Relaxed structures from a DFT study of S on P's site at the coherent twin boundary on (111) in InP (F-43m); a rotation twin

They can include metastable forms, forms that only their symmetry keeps from distorting, and reference structures, such as a clean host or a free molecule. Many lattices were held, and may come from another functional. Learned potentials proposed many of the starting structures, and made any amorphous part.

A periodic cell with the fault and a point defect at one site (120 In, 119 P and 1 S atoms, charge +1), relaxed in r2SCAN:
240
Lattice="12.6145 -7.283 0 0 14.566 0 0 0 34.3467" pbc="T T T"
P 6.308 -3.642 2.567
P 10.512 -3.642 2.567
P 0 0 2.568
P 4.204 0 2.567
P 8.409 0 2.569
P 2.102 3.641 2.567
P 6.306 3.641 2.567
P 10.512 3.641 2.567
P 0 7.284 2.567
P 4.205 7.283 2.569
P 8.409 7.283 2.567
P 2.102 10.924 2.567
In 8.41 -4.856 3.42
In 2.102 -1.214 3.42
In 6.307 -1.215 3.42
In 10.513 -1.214 3.42
In 0 2.428 3.42
In 4.204 2.427 3.42
In 8.409 2.428 3.42
In 2.102 6.069 3.42
In 6.308 6.068 3.42
In 10.512 6.069 3.42
In 0 9.711 3.42
In 4.205 9.711 3.42
P 8.41 -4.856 5.999
P 2.102 -1.214 5.999
P 6.306 -1.214 5.999
P 10.513 -1.215 5.999
P 0 2.427 5.999
P 4.204 2.427 5.999
P 8.41 2.429 5.999
P 2.101 6.068 5.999
P 6.309 6.069 5.999
P 10.512 6.069 5.999
P 0 9.711 5.999
P 4.205 9.712 5.999
In 10.513 -6.07 6.854
In 4.203 -2.427 6.856
In 8.409 -2.427 6.851
In 2.102 1.213 6.854
In 6.308 1.214 6.851
In 10.512 1.213 6.851
In 0 4.853 6.856
In 4.205 4.856 6.851
In 8.412 4.856 6.856
In 2.103 8.496 6.851
In 6.307 8.497 6.851
In 0 12.139 6.854
P 10.511 -6.069 9.444
P 4.203 -2.426 9.446
P 8.409 -2.426 9.438
P 2.103 1.214 9.444
P 6.309 1.214 9.438
P 10.512 1.212 9.438
P 0 4.853 9.446
P 4.206 4.856 9.438
P 8.412 4.857 9.446
P 2.103 8.495 9.438
P 6.306 8.497 9.438
P 0 12.137 9.444
In 8.406 -4.853 10.284
In 2.1 -1.213 10.289
In 6.308 -1.212 10.288
In 10.51 -1.214 10.288
In 0 2.425 10.289
In 4.208 2.43 10.284
In 8.411 2.426 10.288
In 2.104 6.068 10.288
In 6.307 6.071 10.288
In 10.515 6.07 10.289
In 0 9.706 10.284
In 4.203 9.709 10.288
P 8.404 -4.851 12.865
P 2.113 -1.219 12.884
P 6.31 -1.213 12.869
P 10.512 -1.211 12.869
P 0.001 2.44 12.885
P 4.213 2.432 12.865
P 8.409 2.427 12.869
P 2.104 6.071 12.869
P 6.306 6.07 12.868
P 10.503 6.064 12.885
P 0.001 9.703 12.865
P 4.207 9.71 12.869
In 0 0 13.638
In 6.303 -3.638 13.726
In 10.497 -3.635 13.717
In 4.217 0.011 13.717
In 8.41 0.001 13.726
In 2.119 3.647 13.717
In 6.313 3.645 13.726
In 10.516 3.626 13.717
In 0.001 7.277 13.726
In 4.205 7.283 13.726
In 8.398 7.294 13.717
In 2.1 10.909 13.717
P 6.315 -3.645 16.303
P 10.528 -3.637 16.295
S 0.001 0.001 16.307
P 4.202 -0.015 16.295
P 8.41 0 16.304
P 2.089 3.646 16.295
P 6.302 3.638 16.303
P 10.502 3.653 16.295
P 0.001 7.291 16.303
P 4.206 7.283 16.304
P 8.415 7.269 16.295
P 2.114 10.935 16.295
In 10.441 -6.027 17.197
In 4.22 -2.436 17.182
In 8.411 -2.427 17.172
In 6.308 1.213 17.172
In 10.512 1.215 17.172
In 2.175 1.256 17.198
In 8.396 4.848 17.182
In 0.001 4.872 17.181
In 4.205 4.856 17.172
In 2.104 8.497 17.172
In 6.308 8.496 17.172
In 0.001 12.054 17.198
P 10.528 -6.077 19.747
P 4.213 -2.432 19.747
P 8.416 -2.428 19.741
P 2.089 1.206 19.747
P 6.304 1.21 19.741
P 10.511 1.22 19.741
P 0.001 4.865 19.747
P 4.2 4.854 19.741
P 8.403 4.851 19.747
P 2.105 8.502 19.741
P 6.312 8.493 19.741
P 0.001 12.156 19.748
In 8.409 -4.854 20.605
In 2.119 -1.222 20.616
In 6.314 -1.215 20.611
In 10.511 -1.207 20.611
In 0.001 2.446 20.616
In 4.207 2.429 20.605
In 8.406 2.423 20.611
In 2.105 6.076 20.611
In 6.301 6.068 20.611
In 10.497 6.061 20.616
In 0.001 9.709 20.605
In 4.21 9.706 20.611
P 8.415 -4.858 23.172
P 2.103 -1.214 23.179
P 6.31 -1.215 23.177
P 10.512 -1.211 23.177
P 0 2.428 23.179
P 4.2 2.425 23.172
P 8.408 2.426 23.177
P 2.103 6.072 23.177
P 6.305 6.068 23.177
P 10.512 6.069 23.179
P 0 9.716 23.172
P 4.207 9.71 23.177
In 6.311 -3.643 24.042
In 10.512 -3.639 24.045
In 0 0 24.045
In 4.208 -0.001 24.045
In 8.41 0 24.047
In 2.103 3.645 24.045
In 6.304 3.64 24.042
In 10.51 3.64 24.045
In 0 7.287 24.042
In 4.205 7.283 24.047
In 8.407 7.282 24.045
In 2.105 10.923 24.045
P 6.309 -3.642 26.618
P 10.512 -3.641 26.62
P 0 0 26.62
P 4.205 -0.001 26.62
P 8.41 0 26.622
P 2.102 3.642 26.62
P 6.306 3.641 26.618
P 10.511 3.641 26.62
P 0 7.285 26.618
P 4.205 7.283 26.622
P 8.409 7.283 26.62
P 2.103 10.924 26.62
In 8.41 -4.856 27.48
In 2.102 -1.214 27.479
In 6.308 -1.215 27.479
In 10.513 -1.213 27.479
In 0 2.428 27.479
In 4.205 2.427 27.48
In 8.408 2.428 27.479
In 2.101 6.07 27.479
In 6.307 6.068 27.479
In 10.512 6.069 27.479
In 0 9.711 27.48
In 4.206 9.711 27.479
P 8.409 -4.856 30.051
P 2.102 -1.214 30.05
P 6.307 -1.214 30.05
P 10.512 -1.214 30.05
P 0 2.428 30.05
P 4.204 2.427 30.051
P 8.409 2.428 30.05
P 2.102 6.069 30.05
P 6.307 6.068 30.05
P 10.512 6.069 30.05
P 0 9.711 30.051
P 4.205 9.711 30.05
In 10.512 -6.069 30.908
In 4.205 -2.428 30.909
In 8.41 -2.428 30.908
In 2.102 1.214 30.908
In 6.307 1.213 30.908
In 10.511 1.214 30.908
In 0 4.855 30.909
In 4.204 4.855 30.908
In 8.409 4.855 30.909
In 2.102 8.497 30.908
In 6.307 8.496 30.908
In 0 12.138 30.908
P 10.512 -6.069 33.482
P 4.205 -2.428 33.483
P 8.41 -2.428 33.482
P 2.102 1.214 33.482
P 6.307 1.213 33.482
P 10.511 1.214 33.482
P -0.001 4.855 33.482
P 4.204 4.855 33.482
P 8.409 4.855 33.482
P 2.102 8.497 33.482
P 6.307 8.496 33.482
P -0.001 12.138 33.482
In 6.307 -3.642 34.337
In 10.512 -3.642 34.338
In 0 0 34.338
In 4.204 0 34.338
In 8.409 0 34.339
In 2.102 3.641 34.338
In 6.306 3.641 34.337
In 10.512 3.641 34.338
In 0 7.283 34.337
In 4.205 7.283 34.338
In 8.409 7.283 34.338
In 2.102 10.924 34.338
